Relaxed structures: K2SeI4

Shear strain was applied to K2SeI4 between [001] and [110]. The strain is the decrease of the right angle between them, in hundredths of a radian. Indices refer to the conventional cell of the ordered crystal (I4/mmm). Only the atoms relaxed in the strained cells.

K2SeI4 (I4/mmm), relaxed in PBEsol (our DFT code):
{"group": "I4/mmm", "cell": {"a": 8.006, "c": 9.091}, "sites": [["I", "8h", 0.2468, 0.2468, 0], ["K", "4d", 0, 0.5, 0.25], ["Se", "2a", 0, 0, 0]]}

K2SeI4 (I4/mmm), relaxed in r2SCAN-L (VASP):
{"group": "I4/mmm", "cell": {"a": 8.133, "c": 9.1}, "sites": [["I", "8h", 0.2462, 0.2462, 0], ["K", "4d", 0, 0.5, 0.25], ["Se", "2a", 0, 0, 0]]}

K2SeI4 (I4/mmm), relaxed in r2SCAN+SOC (our DFT code):
{"group": "I4/mmm", "cell": {"a": 8.167, "c": 9.171}, "sites": [["I", "8h", 0.2449, 0.2449, 0], ["K", "4d", 0, 0.5, 0.25], ["Se", "2a", 0, 0, 0]]}

K2SeI4 (I4/mmm), +1.12% shear strain between [001] and [110], relaxed in r2SCAN (our DFT code):
{"group": "C2/m", "cell": {"a": 9.176, "b": 11.542, "c": 7.332, "beta": 128.09}, "sites": [["I", "4g", 0, 0.2446, 0], ["I", "4i", 0.2445, 0, 0.4891], ["K", "4h", 0, 0.25, 0.5], ["Se", "2a", 0, 0, 0]]}

K2SeI4 (I4/mmm), +1.12% shear strain between [001] and [110], relaxed in PBEsol (our DFT code):
{"group": "C2/m", "cell": {"a": 9.092, "b": 11.322, "c": 7.22, "beta": 128.37}, "sites": [["I", "4g", 0, 0.2468, 0], ["I", "4i", 0.2468, 0, 0.4937], ["K", "4h", 0, 0.25, 0.5], ["Se", "2a", 0, 0, 0]]}

K2SeI4 (I4/mmm), +1.12% shear strain between [001] and [110], relaxed in r2SCAN-L (VASP):
{"group": "C2/m", "cell": {"a": 9.098, "b": 11.503, "c": 7.293, "beta": 127.95}, "sites": [["I", "4g", 0, 0.2462, 0], ["I", "4i", 0.2461, 0, 0.4924], ["K", "4h", 0, 0.25, 0.5], ["Se", "2a", 0, 0, 0]]}

K2SeI4 (I4/mmm), +1.12% shear strain between [001] and [110], relaxed in r2SCAN+SOC (our DFT code):
{"group": "C2/m", "cell": {"a": 9.171, "b": 11.55, "c": 7.334, "beta": 128.06}, "sites": [["I", "4g", 0, 0.2449, 0], ["I", "4i", 0.2449, 0, 0.4899], ["K", "4h", 0, 0.25, 0.5], ["Se", "2a", 0, 0, 0]]}

K2SeI4 (I4/mmm), +2.25% shear strain between [001] and [110], relaxed in r2SCAN (our DFT code):
{"group": "C2/m", "cell": {"a": 9.176, "b": 11.542, "c": 7.292, "beta": 127.69}, "sites": [["I", "4g", 0, 0.2446, 0], ["I", "4i", 0.2444, 0, 0.4891], ["K", "4h", 0, 0.25, 0.5], ["Se", "2a", 0, 0, 0]]}

K2SeI4 (I4/mmm), +2.25% shear strain between [001] and [110], relaxed in PBEsol (our DFT code):
{"group": "C2/m", "cell": {"a": 9.092, "b": 11.322, "c": 7.18, "beta": 127.98}, "sites": [["I", "4g", 0, 0.2468, 0], ["I", "4i", 0.2467, 0, 0.4936], ["K", "4h", 0, 0.25, 0.5], ["Se", "2a", 0, 0, 0]]}

K2SeI4 (I4/mmm), +2.25% shear strain between [001] and [110], relaxed in r2SCAN-L (VASP):
{"group": "C2/m", "cell": {"a": 9.099, "b": 11.503, "c": 7.253, "beta": 127.55}, "sites": [["I", "4g", 0, 0.2462, 0], ["I", "4i", 0.246, 0, 0.4923], ["K", "4h", 0, 0.25, 0.5], ["Se", "2a", 0, 0, 0]]}

K2SeI4 (I4/mmm), +2.25% shear strain between [001] and [110], relaxed in r2SCAN+SOC (our DFT code):
{"group": "C2/m", "cell": {"a": 9.172, "b": 11.55, "c": 7.293, "beta": 127.66}, "sites": [["I", "4g", 0, 0.2449, 0], ["I", "4i", 0.2448, 0, 0.4898], ["K", "4h", 0, 0.25, 0.5], ["Se", "2a", 0, 0, 0]]}

K2SeI4 (I4/mmm), +3.38% shear strain between [001] and [110], relaxed in r2SCAN (our DFT code):
{"group": "C2/m", "cell": {"a": 9.177, "b": 11.542, "c": 7.251, "beta": 127.29}, "sites": [["I", "4g", 0, 0.2446, 0], ["I", "4i", 0.2444, 0, 0.4891], ["K", "4h", 0, 0.25, 0.5], ["Se", "2a", 0, 0, 0]]}

K2SeI4 (I4/mmm), +3.38% shear strain between [001] and [110], relaxed in PBEsol (our DFT code):
{"group": "C2/m", "cell": {"a": 9.093, "b": 11.322, "c": 7.14, "beta": 127.58}, "sites": [["I", "4g", 0, 0.2468, 0], ["I", "4i", 0.2466, 0, 0.4936], ["K", "4h", 0, 0.25, 0.5], ["Se", "2a", 0, 0, 0]]}

K2SeI4 (I4/mmm), +3.38% shear strain between [001] and [110], relaxed in r2SCAN-L (VASP):
{"group": "C2/m", "cell": {"a": 9.099, "b": 11.503, "c": 7.213, "beta": 127.15}, "sites": [["I", "4g", 0, 0.2462, 0], ["I", "4i", 0.2459, 0, 0.4923], ["K", "4h", 0, 0.25, 0.5], ["Se", "2a", 0, 0, 0]]}

K2SeI4 (I4/mmm), +3.38% shear strain between [001] and [110], relaxed in r2SCAN+SOC (our DFT code):
{"group": "C2/m", "cell": {"a": 9.172, "b": 11.55, "c": 7.253, "beta": 127.26}, "sites": [["I", "4g", 0, 0.2449, 0], ["I", "4i", 0.2448, 0, 0.4898], ["K", "4h", 0, 0.25, 0.5], ["Se", "2a", 0, 0, 0]]}
